Relaxed crystal structures

AgZn2GaS4 (I-4), relaxed in r2SCAN+rVV10:
{"group": "I-4", "cell": {"a": 5.433, "c": 10.972}, "sites": [["Zn", "2a", 0, 0, 0], ["Ga", "2b", 0, 0, 0.5], ["Zn", "2c", 0, 0.5, 0.25], ["Ag", "2d", 0, 0.5, 0.75], ["S", "8g", 0.2401, 0.2687, 0.1178]]}

Mg2HgZn2Se5 (Cmc21), relaxed in r2SCAN+rVV10:
{"group": "Cmc2_1", "cell": {"a": 20.564, "b": 7.201, "c": 6.772}, "sites": [["Hg", "4a", 0, 0.1758, 0], ["Mg", "8b", 0.2004, 0.1671, -0.0043], ["Zn", "8b", 0.4003, 0.1625, -0.0046], ["Se", "4a", 0, 0.1813, 0.3921], ["Se", "8b", 0.1958, 0.1698, 0.3746], ["Se", "8b", 0.3962, 0.1504, 0.3569]]}

Mg2HgZn2Se5 (I-4m2), relaxed in r2SCAN:
{"group": "I-4m2", "cell": {"a": 4.144, "c": 29.604}, "sites": [["Mg", "4e", 0, 0, 0.1989], ["Hg", "2a", 0, 0, 0], ["Zn", "4e", 0, 0, 0.3983], ["Se", "2c", 0, 0.5, 0.25], ["Se", "4f", 0, 0.5, 0.0563], ["Se", "4f", 0, 0.5, 0.6477]]}
